Relaxed structures from a DFT study of Ni(tmeda) adsorbed on Ni-terminated δ-Ni2Si(100) (axes b < a < c)

They can include metastable forms and reference structures, such as a clean host or a free molecule. Learned potentials proposed many of the starting structures, and made any amorphous part.

A slab (C6H16N2Ni49Si24), relaxed in rev-vdW-DF2 with the first 32 atoms held:
97
Lattice="10.2355 0 0 -0.551 10.2207 0 0 0 25" pbc="T T F"
Ni 0.311 1.679 6
Ni 7.85 4.234 6
Ni 5.154 6.789 6
Ni 2.457 9.344 6
Ni 4.737 0.949 6.646
Ni 2.041 3.504 6.646
Ni 9.58 6.059 6.646
Ni 6.883 8.614 6.646
Si 9.008 0.055 6.872
Si 6.311 2.61 6.872
Si 3.615 5.165 6.872
Si 0.918 7.72 6.872
Si 2.542 1.332 7.232
Si -0.155 3.887 7.232
Si 7.384 6.443 7.232
Si 4.687 8.998 7.232
Ni 8.507 2.226 7.459
Ni 5.81 4.782 7.459
Ni 3.114 7.337 7.459
Ni 0.417 9.892 7.459
Ni 6.777 0.401 8.104
Ni 4.081 2.956 8.104
Ni 1.384 5.511 8.104
Ni 8.923 8.067 8.104
Ni 0.762 2.154 8.508
Ni 8.3 4.709 8.508
Ni 5.604 7.264 8.508
Ni 2.907 9.819 8.508
Ni 9.268 0.329 9.154
Ni 6.571 2.884 9.154
Ni 3.874 5.439 9.154
Ni 1.178 7.994 9.154
Si 5.003 1.232 9.376
Si 2.298 3.776 9.376
Si 9.836 6.325 9.365
Si 7.139 8.888 9.364
Si 8.74 2.458 9.774
Si 6.027 5.026 9.775
Si 3.348 7.588 9.783
Si 0.65 10.132 9.782
Ni 2.785 1.583 9.945
Ni 4.926 9.259 9.946
Ni 0.084 4.13 9.971
Ni 7.612 6.694 9.953
Ni 7.215 0.83 10.535
Ni 4.476 3.418 10.536
Ni 1.816 5.956 10.524
Ni 9.33 8.495 10.588
Ni 7.88 4.26 10.939
Ni 0.366 1.741 11.025
Ni 5.2 6.855 11.032
Ni 2.537 9.42 11.041
Ni 4.771 0.983 11.619
Ni 2.015 3.485 11.627
Ni 9.535 6.027 11.599
Ni 6.872 8.583 11.614
Si 0.858 7.663 12.129
Ni 8.5 2.183 12.2
Ni 5.77 4.772 12.174
Ni 3.098 7.336 12.217
Ni 0.427 9.896 12.178
Si 8.41 10.201 12.219
Si 2.563 1.334 12.283
Si 3.548 5.114 12.284
Si 7.381 6.445 12.318
Si 4.689 9.006 12.286
Si -0.17 3.875 12.356
Si 6.312 2.605 12.486
Ni 6.772 0.383 12.914
Ni 4.068 2.948 12.924
Ni 1.36 5.519 12.884
Ni 8.947 8.078 13.029
Ni 8.014 4.429 13.314
H 9.892 6.131 14.923
H 0.357 9.71 14.947
H 1.105 8.092 14.976
H 7.139 6.545 15.123
N 9.217 8.099 15.083
H 5.74 4.621 15.258
N 7.86 4.606 15.345
C 0.3 8.71 15.397
H 8.278 9.955 15.402
H 6.47 3.009 15.459
H 7.174 8.573 15.482
C 9.252 6.705 15.617
H 8.814 2.774 15.745
H 9.908 4.172 15.742
C 6.541 4.063 15.759
C 7.883 6.04 15.754
C 8.178 8.919 15.752
C 8.911 3.827 16.041
H 0.427 8.782 16.496
H 9.752 6.727 16.606
H 7.54 6.105 16.807
H 6.428 4.145 16.858
H 8.308 8.889 16.852
H 8.796 3.915 17.14

A slab (C6H16N2Ni49Si24), relaxed in rev-vdW-DF2 with the first 32 atoms held:
97
Lattice="10.2355 0 0 -0.551 10.2207 0 0 0 25" pbc="T T F"
Ni 0.311 1.679 6
Ni 7.85 4.234 6
Ni 5.154 6.789 6
Ni 2.457 9.344 6
Ni 4.737 0.949 6.646
Ni 2.041 3.504 6.646
Ni 9.58 6.059 6.646
Ni 6.883 8.614 6.646
Si 9.008 0.055 6.872
Si 6.311 2.61 6.872
Si 3.615 5.165 6.872
Si 0.918 7.72 6.872
Si 2.542 1.332 7.232
Si -0.155 3.887 7.232
Si 7.384 6.443 7.232
Si 4.687 8.998 7.232
Ni 8.507 2.226 7.459
Ni 5.81 4.782 7.459
Ni 3.114 7.337 7.459
Ni 0.417 9.892 7.459
Ni 6.777 0.401 8.104
Ni 4.081 2.956 8.104
Ni 1.384 5.511 8.104
Ni 8.923 8.067 8.104
Ni 0.762 2.154 8.508
Ni 8.3 4.709 8.508
Ni 5.604 7.264 8.508
Ni 2.907 9.819 8.508
Ni 9.268 0.329 9.154
Ni 6.571 2.884 9.154
Ni 3.874 5.439 9.154
Ni 1.178 7.994 9.154
Si 5.003 1.234 9.387
Si 2.301 3.777 9.371
Si 9.837 6.328 9.367
Si 7.141 8.886 9.354
Si 8.735 2.461 9.771
Si 6.024 5.021 9.782
Si 3.341 7.589 9.79
Si 0.653 10.126 9.788
Ni 2.784 1.582 9.947
Ni 7.612 6.693 9.948
Ni 4.923 9.256 9.939
Ni 0.088 4.133 9.951
Ni 7.212 0.814 10.524
Ni 4.467 3.423 10.54
Ni 1.81 5.961 10.527
Ni 9.345 8.485 10.6
Ni 7.884 4.274 10.933
Ni 0.365 1.733 11.023
Ni 5.191 6.841 11.037
Ni 2.546 9.431 11.045
Ni 4.784 1.004 11.634
Ni 2.021 3.482 11.619
Ni 9.545 6.039 11.604
Ni 6.862 8.571 11.597
Si 8.422 10.202 12.139
Ni 8.48 2.181 12.172
Ni 5.774 4.757 12.195
Ni 3.086 7.341 12.223
Si 0.846 7.662 12.244
Ni 0.437 9.89 12.201
Si 2.566 1.336 12.287
Si -0.173 3.872 12.3
Si 3.553 5.119 12.272
Si 7.378 6.427 12.314
Si 4.684 9.007 12.274
Si 6.319 2.618 12.645
Ni 6.781 0.378 12.897
Ni 4.063 2.957 12.943
Ni 1.366 5.503 12.888
Ni 8.922 8.084 13.035
Ni 8.023 4.405 13.31
H 9.881 5.871 14.93
H 6.855 9.13 15.006
H 8.801 0.025 15.063
H 7.246 6.756 15.088
N 8.758 8.192 15.109
H 0.057 3.515 15.164
H 8.903 2.406 15.311
N 8.396 4.459 15.315
H 0.208 9.435 15.341
H 0.567 7.705 15.474
C 7.844 9.306 15.458
C 9.327 3.355 15.663
C 9.076 5.739 15.673
C 8.15 6.954 15.681
C -0.164 8.48 15.735
H 6.392 4.998 15.809
H 6.749 3.264 15.857
C 7.149 4.259 16.093
H 7.738 9.382 16.559
H 9.543 5.618 16.672
H 7.836 7.174 16.721
H 9.479 3.321 16.76
H -0.267 8.546 16.836
H 7.355 4.324 17.179

A slab (C6H16N2Ni49Si24), relaxed in rev-vdW-DF2 with the first 32 atoms held:
97
Lattice="10.2355 0 0 -0.551 10.2207 0 0 0 25" pbc="T T F"
Ni 0.311 1.679 6
Ni 7.85 4.234 6
Ni 5.154 6.789 6
Ni 2.457 9.344 6
Ni 4.737 0.949 6.646
Ni 2.041 3.504 6.646
Ni 9.58 6.059 6.646
Ni 6.883 8.614 6.646
Si 9.008 0.055 6.872
Si 6.311 2.61 6.872
Si 3.615 5.165 6.872
Si 0.918 7.72 6.872
Si 2.542 1.332 7.232
Si -0.155 3.887 7.232
Si 7.384 6.443 7.232
Si 4.687 8.998 7.232
Ni 8.507 2.226 7.459
Ni 5.81 4.782 7.459
Ni 3.114 7.337 7.459
Ni 0.417 9.892 7.459
Ni 6.777 0.401 8.104
Ni 4.081 2.956 8.104
Ni 1.384 5.511 8.104
Ni 8.923 8.067 8.104
Ni 0.762 2.154 8.508
Ni 8.3 4.709 8.508
Ni 5.604 7.264 8.508
Ni 2.907 9.819 8.508
Ni 9.268 0.329 9.154
Ni 6.571 2.884 9.154
Ni 3.874 5.439 9.154
Ni 1.178 7.994 9.154
Si 5.004 1.223 9.343
Si 2.294 3.781 9.363
Si 9.832 6.334 9.391
Si 7.146 8.883 9.381
Si 8.749 2.459 9.766
Si 6.025 5.029 9.764
Si 3.34 7.59 9.785
Si 0.652 10.132 9.793
Ni 2.787 1.584 9.927
Ni 4.928 9.254 9.941
Ni 0.084 4.136 9.968
Ni 7.611 6.693 9.982
Ni 7.219 0.827 10.528
Ni 1.8 5.969 10.53
Ni 9.351 8.513 10.541
Ni 4.471 3.393 10.596
Ni 7.888 4.268 10.926
Ni 0.376 1.73 11.029
Ni 5.195 6.868 11.021
Ni 2.52 9.411 11.053
Ni 4.751 0.971 11.581
Ni 2.021 3.471 11.611
Ni 9.541 6.034 11.633
Ni 6.864 8.591 11.631
Ni 5.777 4.797 12.149
Ni 8.504 2.182 12.173
Si 3.547 5.103 12.186
Ni 3.098 7.329 12.221
Ni 0.416 9.887 12.225
Si 2.571 1.337 12.261
Si 6.296 2.601 12.291
Si -0.171 3.877 12.339
Si 0.861 7.669 12.288
Si 4.675 9.012 12.283
Si 8.407 10.205 12.299
Si 7.37 6.443 12.37
Ni 6.753 0.398 12.899
Ni 1.372 5.503 12.888
Ni 8.917 8.06 12.927
Ni 4.11 2.95 13.036
Ni 7.971 4.388 13.306
H 5.344 4.807 14.868
H 6.667 2.39 14.965
N 4.145 3.105 15.102
H 2.035 3.218 15.12
H 2.863 4.798 15.106
H 9.057 2.379 15.216
N 7.815 4.094 15.329
H 3.25 1.231 15.448
H 5.018 1.177 15.376
C 2.891 3.778 15.518
H 9.914 3.92 15.502
C 5.283 3.964 15.574
C 4.165 1.764 15.737
C 6.63 3.244 15.661
C 9.019 3.336 15.754
H 8.705 5.932 15.841
H 6.933 5.983 15.757
C 7.788 5.375 16.073
H 2.831 3.826 16.623
H 5.016 4.361 16.573
H 6.771 2.848 16.688
H 4.203 1.855 16.84
H 8.988 3.153 16.847
H 7.734 5.19 17.165

A slab (C6H16N2Ni49Si24), relaxed in rev-vdW-DF2 with the first 32 atoms held:
97
Lattice="10.2355 0 0 -0.551 10.2207 0 0 0 25" pbc="T T F"
Ni 0.311 1.679 6
Ni 7.85 4.234 6
Ni 5.154 6.789 6
Ni 2.457 9.344 6
Ni 4.737 0.949 6.646
Ni 2.041 3.504 6.646
Ni 9.58 6.059 6.646
Ni 6.883 8.614 6.646
Si 9.008 0.055 6.872
Si 6.311 2.61 6.872
Si 3.615 5.165 6.872
Si 0.918 7.72 6.872
Si 2.542 1.332 7.232
Si -0.155 3.887 7.232
Si 7.384 6.443 7.232
Si 4.687 8.998 7.232
Ni 8.507 2.226 7.459
Ni 5.81 4.782 7.459
Ni 3.114 7.337 7.459
Ni 0.417 9.892 7.459
Ni 6.777 0.401 8.104
Ni 4.081 2.956 8.104
Ni 1.384 5.511 8.104
Ni 8.923 8.067 8.104
Ni 0.762 2.154 8.508
Ni 8.3 4.709 8.508
Ni 5.604 7.264 8.508
Ni 2.907 9.819 8.508
Ni 9.268 0.329 9.154
Ni 6.571 2.884 9.154
Ni 3.874 5.439 9.154
Ni 1.178 7.994 9.154
Si 4.998 1.23 9.337
Si 2.296 3.781 9.369
Si 9.835 6.332 9.39
Si 7.152 8.879 9.377
Si 8.74 2.449 9.767
Si 6.029 5.035 9.768
Si 3.34 7.584 9.793
Si 0.654 10.13 9.789
Ni 2.785 1.587 9.933
Ni 4.928 9.255 9.915
Ni 0.081 4.132 9.961
Ni 7.614 6.691 9.988
Ni 4.487 3.422 10.528
Ni 1.804 5.964 10.535
Ni 9.353 8.507 10.537
Ni 7.197 0.801 10.601
Ni 7.877 4.263 10.931
Ni 0.389 1.728 11.018
Ni 5.198 6.852 11.031
Ni 2.518 9.414 11.052
Ni 4.758 0.965 11.573
Ni 2.022 3.487 11.616
Ni 9.547 6.023 11.629
Ni 6.859 8.586 11.63
Ni 8.524 2.177 12.152
Ni 5.768 4.777 12.189
Ni 3.1 7.337 12.222
Si 4.694 9.017 12.229
Ni 0.404 9.878 12.226
Si 2.553 1.323 12.272
Si 6.306 2.595 12.274
Si -0.16 3.873 12.32
Si 3.55 5.116 12.295
Si 0.862 7.661 12.285
Si 8.392 10.193 12.27
Si 7.371 6.421 12.383
Ni 4.075 2.934 12.892
Ni 1.375 5.502 12.909
Ni 8.915 8.045 12.912
Ni 6.763 0.423 13.043
Ni 7.996 4.344 13.312
H 4.413 0.763 14.915
H 8.68 2.04 14.874
H 5.984 2.594 14.943
N 6.518 0.581 15.106
H 4.455 9.313 15.107
H 0.026 3.859 15.302
N 8.145 4.014 15.325
C 5.143 0.13 15.439
H 9.631 5.516 15.48
H 6.761 8.884 15.456
C 6.631 1.988 15.599
C 8.054 2.547 15.625
H 7.956 10.191 15.562
H 6.12 4.561 15.699
C 9.483 4.47 15.777
C 6.924 9.912 15.805
H 7.312 5.86 15.888
C 7.126 4.793 16.067
H 4.977 0.193 16.532
H 6.202 2.026 16.621
H 8.498 2.377 16.626
H 9.564 4.376 16.879
H 6.77 9.96 16.901
H 7.191 4.588 17.154

A slab (C6H16N2Ni49Si24), relaxed in rev-vdW-DF2 with the first 32 atoms held:
97
Lattice="10.2355 0 0 -0.551 10.2207 0 0 0 25" pbc="T T F"
Ni 0.311 1.679 6
Ni 7.85 4.234 6
Ni 5.154 6.789 6
Ni 2.457 9.344 6
Ni 4.737 0.949 6.646
Ni 2.041 3.504 6.646
Ni 9.58 6.059 6.646
Ni 6.883 8.614 6.646
Si 9.008 0.055 6.872
Si 6.311 2.61 6.872
Si 3.615 5.165 6.872
Si 0.918 7.72 6.872
Si 2.542 1.332 7.232
Si -0.155 3.887 7.232
Si 7.384 6.443 7.232
Si 4.687 8.998 7.232
Ni 8.507 2.226 7.459
Ni 5.81 4.782 7.459
Ni 3.114 7.337 7.459
Ni 0.417 9.892 7.459
Ni 6.777 0.401 8.104
Ni 4.081 2.956 8.104
Ni 1.384 5.511 8.104
Ni 8.923 8.067 8.104
Ni 0.762 2.154 8.508
Ni 8.3 4.709 8.508
Ni 5.604 7.264 8.508
Ni 2.907 9.819 8.508
Ni 9.268 0.329 9.154
Ni 6.571 2.884 9.154
Ni 3.874 5.439 9.154
Ni 1.178 7.994 9.154
Si 4.997 1.221 9.345
Si 2.297 3.778 9.351
Si 9.837 6.337 9.366
Si 7.155 8.895 9.39
Si 8.725 2.462 9.778
Si 6.028 5.025 9.793
Si 3.352 7.575 9.793
Si 0.64 10.118 9.787
Ni 2.781 1.575 9.93
Ni 0.075 4.144 9.933
Ni 7.618 6.695 9.946
Ni 4.932 9.243 9.931
Ni 7.16 0.857 10.522
Ni 1.807 5.959 10.528
Ni 9.369 8.475 10.541
Ni 4.477 3.394 10.612
Ni 0.348 1.717 10.94
Ni 7.896 4.281 11.03
Ni 5.236 6.877 11.047
Ni 2.496 9.384 11.045
Ni 4.697 0.922 11.582
Ni 2.024 3.483 11.579
Ni 9.554 6.037 11.611
Ni 6.939 8.662 11.636
Ni 8.463 2.183 12.186
Si 6.229 2.558 12.175
Ni 5.8 4.789 12.213
Ni 3.117 7.303 12.222
Ni 0.377 9.86 12.21
Si 2.51 1.325 12.27
Si -0.174 3.864 12.265
Si 3.561 5.082 12.287
Si 7.382 6.46 12.284
Si 0.872 7.662 12.267
Si 4.7 8.987 12.257
Si 9.012 0.059 12.704
Ni 6.749 0.4 12.901
Ni 1.366 5.496 12.884
Ni 8.923 8.042 12.948
Ni 4.05 2.924 13.048
Ni 0.524 1.903 13.327
H 4.875 0.571 14.744
H 1.663 4.174 14.691
H 3.111 0.62 14.855
H 9.451 4.066 14.994
H 6.202 2.394 15.06
N 4.086 2.503 15.094
C 4.033 1.031 15.282
N 0.596 2.472 15.31
H 8.71 2.467 15.27
H 5.549 4.017 15.412
C 5.419 2.943 15.6
C 9.523 3.137 15.576
C 1.646 3.506 15.576
H 10.056 0.662 16.044
C 3.079 3.17 15.986
H 1.592 0.743 16.06
C 0.68 1.319 16.233
H 3.493 4.168 16.199
H 4.102 0.781 16.36
H 1.291 4.116 16.433
H 5.505 2.733 16.685
H 9.438 3.375 16.655
H 3.081 2.62 16.949
H 0.651 1.658 17.288
